Relaxed structures: F-43m ZnS(110) on I-42d AgGaS2(101)

5 cells of ZnS(110) on 3 of AgGaS2(101), with [1-12] along [11-1]; the film is strained by +3.8% and −4.1% in the plane and +0.8% along its normal. The learned potential PET-MAD placed the film on the substrate, for up to three pairs of terminations. DFT then relaxed up to 6 Å on each side of the interface, with the rest of the substrate held and the rest of the film rigid, and the same atoms of each slab alone.

The interface (30 Ag, 30 Ga, 110 S and 50 Zn atoms), relaxed in r2SCAN+rVV10:
220
Lattice="-2.8673 5.9002 0 -14.3365 -5.9002 0 0 0 57.6" pbc="T T F"
S -15.687 -2.487 7.292
S -9.953 -2.487 7.292
S -7.085 3.413 7.292
S -12.748 -4.74 8.088
S -9.88 1.16 8.088
S -4.146 1.16 8.088
Ga -14.677 -0.838 8.303
Ga -8.943 -0.838 8.303
Ga -3.208 -0.838 8.303
Ga -11.464 -3.036 8.858
Ga -8.596 2.864 8.858
Ga -2.862 2.864 8.858
S -12.782 -1.187 9.418
S -7.047 -1.187 9.418
S -4.18 4.713 9.418
Ag -14.21 -5.084 10.127
Ag -11.343 0.816 10.127
Ag -5.608 0.816 10.127
S -10.278 -3.425 10.797
S -7.411 2.475 10.797
S -1.677 2.475 10.797
Ag -14.343 -1.609 11.391
Ag -8.609 -1.609 11.391
Ag -5.741 4.291 11.391
S -15.77 0.328 12.245
S -10.036 0.328 12.245
S -4.301 0.328 12.245
Ga -11.469 -3.854 12.682
Ga -8.602 2.046 12.682
Ga -2.867 2.046 12.682
S -12.686 -2.031 13.308
S -6.951 -2.03 13.308
S -4.084 3.87 13.308
Ga -11.469 -0.207 13.935
Ga -5.735 -0.207 13.935
Ga -2.867 5.693 13.935
S -12.903 1.511 14.372
S -7.168 1.511 14.372
S -1.434 1.511 14.372
Ag -14.336 -2.46 15.188
Ag -8.602 -2.46 15.188
Ag -5.735 3.44 15.188
S -15.987 -0.637 15.814
S -10.253 -0.637 15.814
S -4.518 -0.637 15.814
Ag -11.469 -4.714 16.441
Ag -8.602 1.186 16.441
Ag -2.867 1.186 16.441
S -12.903 -2.785 17.257
S -7.168 -2.785 17.257
S -4.301 3.115 17.257
Ga -11.469 -1.067 17.694
Ga -5.735 -1.067 17.694
Ga -2.867 4.833 17.694
S -12.686 0.756 18.32
S -6.951 0.756 18.32
S -1.216 0.756 18.32
Ga -14.336 -3.32 18.947
Ga -8.602 -3.32 18.947
Ga -5.735 2.58 18.947
S -15.77 -1.603 19.384
S -10.036 -1.603 19.384
S -4.301 -1.603 19.384
Ag -14.336 0.326 20.2
Ag -8.602 0.326 20.2
Ag -2.867 0.326 20.2
S -13.12 -3.75 20.826
S -10.253 2.15 20.826
S -4.518 2.15 20.826
Ag -11.469 -1.927 21.453
Ag -5.735 -1.927 21.453
Ag -2.867 3.973 21.453
S -12.903 0.002 22.269
S -7.168 0.002 22.269
S -1.434 0.002 22.269
Ga -14.336 -4.18 22.706
Ga -11.469 1.72 22.706
Ga -5.735 1.72 22.706
S -15.553 -2.357 23.332
S -9.818 -2.357 23.332
S -6.951 3.543 23.332
Ga -14.336 -0.534 23.959
Ga -8.602 -0.534 23.959
Ga -2.867 -0.534 23.959
S -12.903 -4.716 24.395
S -10.036 1.184 24.395
S -4.301 1.184 24.395
Ag -11.469 -2.787 25.212
Ag -8.602 3.113 25.212
Ag -2.867 3.113 25.212
S -13.12 -0.964 25.838
S -7.386 -0.964 25.838
S -4.518 4.937 25.838
Ag -14.27 -5.11 26.494
Ag -11.384 0.828 26.543
Ag -5.677 0.787 26.456
S -7.165 2.692 27.235
S -9.98 -3.092 27.278
S -1.413 2.704 27.277
Ga -14.314 -1.478 27.712
Ga -8.593 -1.339 27.741
Ga -5.771 4.417 27.658
S -15.449 0.401 28.333
S -4.142 0.296 28.366
S -9.798 0.461 28.524
Ga -2.866 2.094 28.941
Ga -11.36 -3.651 28.997
Ga -8.513 2.343 29.035
S -4.231 3.888 29.24
S -12.843 -1.946 29.401
S -7.041 -1.762 29.355
Ag -0.159 0.101 29.801
Ag -5.672 0.219 30.402
Ag -11.29 -0.077 30.474
S -1.929 1.479 30.9
S -13.251 1.623 30.913
Ag -14.137 -3.192 31.017
Ag -8.368 -2.954 31.003
S -7.461 1.958 30.985
Ag -5.485 3.314 31.323
S -11.508 -1.144 32.835
S -5.043 -0.131 32.845
Zn -11.226 -3.468 32.926
Zn -3.191 1.283 32.906
Zn -7.847 3.435 32.919
S -13.261 -4.622 32.96
S -3.64 3.61 32.97
S -9.938 2.452 33.078
Zn -16.187 -0.951 33.276
Zn -9.787 0.222 33.362
Zn -6.226 0.56 34.738
S -14.688 -1.732 34.823
Zn -12.67 -0.526 34.776
S -6.636 2.871 34.843
Zn -14.419 -4.07 34.871
S -10.121 -4.112 34.867
S -8.309 -0.543 34.893
S -2.069 0.63 34.85
Zn -4.721 4.187 34.913
Zn -8.171 -2.867 34.973
S -11.535 -1.153 36.74
S -13.253 -4.697 36.784
Zn -11.265 -3.487 36.785
Zn -15.835 -1.125 36.788
S -5.2 -0.018 36.764
Zn -9.527 0.056 36.798
Zn -3.228 1.227 36.775
S -9.801 2.376 36.812
Zn -7.787 3.55 36.753
S -3.493 3.563 36.788
Zn -14.402 -4.089 38.695
S -10.088 -4.117 38.695
Zn -8.094 -2.909 38.695
S -14.675 -1.757 38.695
S -8.367 -0.577 38.695
Zn -12.682 -0.549 38.695
Zn -6.373 0.631 38.695
S -2.059 0.603 38.695
S -6.647 2.963 38.695
Zn -4.653 4.171 38.695
S -13.242 -4.707 40.608
Zn -11.248 -3.499 40.609
S -11.521 -1.167 40.608
Zn -15.836 -1.139 40.609
Zn -9.527 0.041 40.609
S -5.213 0.013 40.608
Zn -3.219 1.221 40.609
S -9.801 2.373 40.608
Zn -7.807 3.581 40.609
S -3.493 3.553 40.608
Zn -14.402 -4.089 42.523
S -10.088 -4.117 42.522
Zn -8.094 -2.909 42.523
S -14.675 -1.757 42.522
S -8.367 -0.577 42.522
Zn -12.682 -0.549 42.523
Zn -6.373 0.631 42.523
S -2.059 0.603 42.522
S -6.647 2.963 42.522
Zn -4.653 4.171 42.523
S -13.242 -4.707 44.436
Zn -11.248 -3.499 44.437
S -11.521 -1.167 44.436
Zn -15.836 -1.139 44.437
Zn -9.527 0.041 44.437
S -5.213 0.013 44.436
Zn -3.219 1.221 44.437
S -9.801 2.373 44.436
Zn -7.807 3.581 44.437
S -3.493 3.553 44.436
Zn -14.409 -4.082 46.331
Zn -8.101 -2.902 46.331
Zn -12.688 -0.542 46.331
Zn -6.38 0.638 46.331
Zn -4.66 4.179 46.331
S -10.104 -4.107 46.374
S -14.692 -1.747 46.374
S -8.384 -0.567 46.374
S -2.076 0.613 46.374
S -6.664 2.973 46.374
S -13.242 -4.703 48.253
Zn -11.243 -3.5 48.344
S -11.522 -1.163 48.253
Zn -15.831 -1.14 48.344
Zn -9.523 0.041 48.344
S -5.214 0.017 48.253
Zn -3.215 1.221 48.344
S -9.802 2.377 48.253
Zn -7.802 3.581 48.344
S -3.494 3.557 48.253
Zn -14.736 -3.9 49.776
Zn -8.428 -2.72 49.776
Zn -13.015 -0.36 49.776
Zn -6.707 0.82 49.776
Zn -4.987 4.36 49.776
S -10.175 -4.059 50.312
S -14.763 -1.699 50.312
S -8.455 -0.519 50.312
S -2.147 0.661 50.312
S -6.734 3.021 50.312

The strained slab of F-43m ZnS(110) alone (50 S and 50 Zn atoms), relaxed in r2SCAN+rVV10:
100
Lattice="-2.8673 5.9002 0 -14.3365 -5.9002 0 0 0 30.72" pbc="T T F"
S -13.327 -4.648 6.615
S -11.606 -1.11 6.613
S -5.299 0.07 6.613
S -9.885 2.43 6.615
S -3.578 3.61 6.615
Zn -11.579 -3.311 7.149
Zn -5.271 -2.13 7.149
Zn -16.169 -0.949 7.148
Zn -9.86 0.229 7.148
Zn -3.552 1.409 7.15
Zn -14.396 -4.09 8.582
Zn -8.086 -2.91 8.581
Zn -12.673 -0.552 8.582
Zn -6.365 0.629 8.583
Zn -4.647 4.17 8.58
S -10.086 -4.115 8.676
S -14.675 -1.753 8.674
S -8.366 -0.574 8.675
S -2.059 0.606 8.676
S -6.647 2.965 8.675
S -13.257 -4.697 10.555
Zn -11.255 -3.491 10.595
S -11.537 -1.157 10.556
Zn -15.842 -1.132 10.595
Zn -9.534 0.049 10.594
S -5.229 0.023 10.556
Zn -3.227 1.23 10.595
S -9.816 2.382 10.555
Zn -7.814 3.589 10.595
S -3.508 3.563 10.555
Zn -14.4 -4.091 12.49
S -10.086 -4.118 12.49
Zn -8.092 -2.911 12.49
S -14.674 -1.758 12.49
Zn -12.68 -0.551 12.49
S -8.365 -0.578 12.49
Zn -6.372 0.63 12.49
S -2.057 0.602 12.49
S -6.645 2.962 12.49
Zn -4.651 4.17 12.49
S -13.24 -4.708 14.404
Zn -11.246 -3.501 14.404
S -11.519 -1.168 14.404
Zn -15.834 -1.141 14.404
Zn -9.526 0.039 14.404
S -5.211 0.012 14.404
Zn -3.217 1.22 14.404
S -9.799 2.372 14.404
Zn -7.805 3.58 14.404
S -3.491 3.552 14.404
Zn -14.4 -4.091 16.318
S -10.086 -4.118 16.318
Zn -8.092 -2.911 16.318
S -14.674 -1.758 16.318
Zn -12.68 -0.551 16.318
S -8.365 -0.578 16.318
Zn -6.372 0.63 16.318
S -2.057 0.602 16.318
S -6.645 2.962 16.318
Zn -4.651 4.17 16.318
S -13.24 -4.708 18.232
Zn -11.246 -3.501 18.232
S -11.519 -1.168 18.232
Zn -15.834 -1.141 18.232
Zn -9.526 0.039 18.232
S -5.211 0.012 18.232
Zn -3.217 1.22 18.232
S -9.799 2.372 18.232
Zn -7.805 3.58 18.232
S -3.491 3.552 18.232
Zn -14.406 -4.083 20.126
Zn -8.098 -2.903 20.126
Zn -12.686 -0.543 20.126
Zn -6.378 0.637 20.126
Zn -4.658 4.177 20.126
S -10.102 -4.108 20.169
S -14.69 -1.748 20.169
S -8.382 -0.568 20.169
S -2.074 0.612 20.169
S -6.661 2.972 20.169
S -13.24 -4.705 22.048
S -11.52 -1.164 22.048
S -5.212 0.015 22.048
S -9.8 2.376 22.048
S -3.491 3.556 22.048
Zn -11.241 -3.501 22.14
Zn -15.829 -1.141 22.14
Zn -9.521 0.039 22.14
Zn -3.213 1.219 22.14
Zn -7.8 3.579 22.14
Zn -14.733 -3.902 23.572
Zn -8.425 -2.722 23.572
Zn -13.013 -0.362 23.572
Zn -6.705 0.818 23.572
Zn -4.985 4.359 23.572
S -10.173 -4.061 24.107
S -14.761 -1.701 24.107
S -8.453 -0.521 24.107
S -2.144 0.66 24.107
S -6.732 3.02 24.107

The interface (30 Ag, 30 Ga, 110 S and 50 Zn atoms), relaxed in r2SCAN+rVV10:
220
Lattice="-2.8673 5.9002 0 -14.3365 -5.9002 0 0 0 56" pbc="T T F"
S -13.467 -0.214 6.508
S -7.732 -0.214 6.508
S -1.998 -0.214 6.508
Ag -11.65 -1.62 6.969
Ag -5.916 -1.62 6.969
Ag -3.048 4.28 6.969
Ag -14.618 -4.791 7.753
Ag -11.75 1.109 7.753
Ag -6.016 1.109 7.753
S -15.654 -2.531 8.283
S -9.92 -2.531 8.283
S -7.052 3.369 8.283
Ga -14.256 -0.691 8.546
Ga -8.521 -0.691 8.546
Ga -2.787 -0.691 8.546
S -12.657 -4.81 9.273
S -9.79 1.09 9.273
S -4.055 1.091 9.273
Ga -11.473 -2.964 9.926
Ga -8.606 2.936 9.926
Ga -2.871 2.936 9.926
S -12.91 -1.25 10.343
S -7.176 -1.25 10.343
S -4.309 4.65 10.343
Ag -14.317 -5.236 11.148
Ag -11.45 0.664 11.148
Ag -5.715 0.664 11.148
S -10.253 -3.424 11.79
S -7.386 2.476 11.79
S -1.651 2.476 11.79
Ag -14.337 -1.601 12.417
Ag -8.602 -1.601 12.417
Ag -5.735 4.3 12.417
S -15.77 0.328 13.233
S -10.036 0.328 13.233
S -4.301 0.328 13.233
Ga -11.469 -3.854 13.67
Ga -8.602 2.046 13.67
Ga -2.867 2.046 13.67
S -12.686 -2.031 14.296
S -6.951 -2.03 14.296
S -4.084 3.87 14.296
Ga -11.469 -0.207 14.923
Ga -5.735 -0.207 14.923
Ga -2.867 5.693 14.923
S -12.903 1.511 15.359
S -7.168 1.511 15.359
S -1.434 1.511 15.359
Ag -14.336 -2.46 16.176
Ag -8.602 -2.46 16.176
Ag -5.735 3.44 16.176
S -15.987 -0.637 16.802
S -10.253 -0.637 16.802
S -4.518 -0.637 16.802
Ag -11.469 -4.714 17.429
Ag -8.602 1.186 17.429
Ag -2.867 1.186 17.429
S -12.903 -2.785 18.245
S -7.168 -2.785 18.245
S -4.301 3.115 18.245
Ga -11.469 -1.067 18.682
Ga -5.735 -1.067 18.682
Ga -2.867 4.833 18.682
S -12.686 0.756 19.308
S -6.951 0.756 19.308
S -1.216 0.756 19.308
Ga -14.336 -3.32 19.935
Ga -8.602 -3.32 19.935
Ga -5.735 2.58 19.935
S -15.77 -1.603 20.371
S -10.036 -1.603 20.371
S -4.301 -1.603 20.371
Ag -14.336 0.326 21.188
Ag -8.602 0.326 21.188
Ag -2.867 0.326 21.188
S -13.12 -3.75 21.814
S -10.253 2.15 21.814
S -4.518 2.15 21.814
Ag -11.469 -1.927 22.441
Ag -5.735 -1.927 22.441
Ag -2.867 3.973 22.441
S -12.903 0.002 23.257
S -7.168 0.002 23.257
S -1.434 0.002 23.257
Ga -14.336 -4.18 23.694
Ga -11.469 1.72 23.694
Ga -5.735 1.72 23.694
S -15.553 -2.357 24.32
S -9.818 -2.357 24.32
S -6.951 3.543 24.32
Ga -14.336 -0.534 24.947
Ga -8.602 -0.534 24.947
Ga -2.867 -0.534 24.947
S -12.821 -4.646 25.35
S -9.994 1.232 25.359
S -4.317 1.164 25.39
Ag -2.866 3.084 26.188
Ag -8.582 3.191 26.275
Ag -11.241 -2.835 26.396
S -13.024 -0.973 26.756
S -4.544 4.871 26.82
S -7.493 -0.973 26.878
Ag -14.3 -5.176 27.286
Ag -5.791 0.829 27.446
Ag -11.389 0.881 27.416
S -15.635 -3.17 28.168
S -7.123 2.82 28.327
S -9.949 -3.208 28.551
Ga -14.283 -1.404 28.578
Ga -5.784 4.644 28.727
Ga -8.675 -1.272 28.847
S -15.705 0.22 29.263
S -4.027 0.627 29.284
S -9.922 0.534 29.474
Ga -2.796 2.446 29.809
Ga -11.655 -3.9 29.945
Ga -8.642 2.337 29.95
S -12.681 -1.86 30.182
S -6.796 -1.508 30.165
S -4.29 4.042 30.401
S -1.537 2.779 31.941
Zn -13.955 -1.656 32.043
S -7.64 1.799 32.014
S -9.682 -1.659 32.117
S -14.05 0.856 32.053
Zn -5.756 3.249 32.144
Zn -7.612 -0.64 32.159
S -3.526 -0.461 32.279
Zn -1.554 0.525 32.483
Zn -9.381 -3.783 32.636
Zn -2.647 3.504 33.938
Zn -12.443 -4.528 33.973
S -12.831 -2.224 34.008
Zn -10.757 -1.115 34.025
Zn -8.848 2.459 33.958
S -2.853 5.866 34.021
S -6.443 -1.157 34.089
S -10.849 1.228 34.124
S -4.692 2.447 34.059
Zn -4.5 0.114 34.193
Zn -1.202 0.646 35.94
S -14.151 0.692 35.916
S -1.52 2.975 35.929
Zn -13.901 -1.653 35.986
S -9.595 -1.723 35.967
Zn -7.598 -0.523 35.983
S -3.219 -0.515 36.015
S -7.803 1.822 35.953
Zn -12.125 1.868 35.984
Zn -5.827 3.067 35.974
Zn -12.426 -4.636 37.881
S -12.699 -2.303 37.881
Zn -10.705 -1.096 37.881
S -6.391 -1.123 37.881
Zn -4.397 0.084 37.881
S -0.083 0.057 37.881
S -10.979 1.237 37.881
Zn -8.985 2.444 37.881
S -4.671 2.417 37.881
Zn -2.677 3.624 37.881
Zn -13.859 -1.686 39.795
S -9.545 -1.713 39.795
Zn -7.551 -0.506 39.795
S -3.237 -0.533 39.795
S -14.133 0.647 39.795
Zn -1.243 0.674 39.795
S -7.825 1.827 39.795
Zn -12.139 1.854 39.795
Zn -5.831 3.034 39.795
S -1.517 3.007 39.795
Zn -12.426 -4.636 41.709
S -12.699 -2.303 41.709
Zn -10.705 -1.096 41.709
S -6.391 -1.123 41.709
Zn -4.397 0.084 41.709
S -0.083 0.057 41.709
S -10.979 1.237 41.709
Zn -8.985 2.444 41.709
S -4.671 2.417 41.709
Zn -2.677 3.624 41.709
Zn -13.859 -1.686 43.623
S -9.545 -1.713 43.623
Zn -7.551 -0.506 43.623
S -3.237 -0.533 43.623
S -14.133 0.647 43.623
Zn -1.243 0.674 43.623
S -7.825 1.827 43.623
Zn -12.139 1.854 43.623
Zn -5.831 3.034 43.623
S -1.517 3.007 43.623
Zn -12.432 -4.628 45.517
Zn -10.712 -1.088 45.517
Zn -4.404 0.092 45.517
Zn -8.991 2.452 45.517
Zn -2.683 3.632 45.517
S -12.716 -2.293 45.56
S -6.407 -1.113 45.56
S -0.1 0.067 45.56
S -10.995 1.247 45.56
S -4.687 2.427 45.56
S -9.546 -1.71 47.439
S -3.238 -0.53 47.439
S -14.133 0.65 47.439
S -7.825 1.83 47.439
S -1.517 3.01 47.439
Zn -13.854 -1.686 47.531
Zn -7.546 -0.506 47.531
Zn -1.238 0.674 47.531
Zn -12.134 1.854 47.531
Zn -5.826 3.034 47.531
Zn -12.759 -4.447 48.963
Zn -11.039 -0.907 48.963
Zn -4.731 0.273 48.963
Zn -9.318 2.634 48.963
Zn -3.01 3.813 48.963
S -12.786 -2.246 49.498
S -6.478 -1.066 49.498
S -0.17 0.114 49.498
S -11.066 1.295 49.498
S -4.758 2.474 49.498
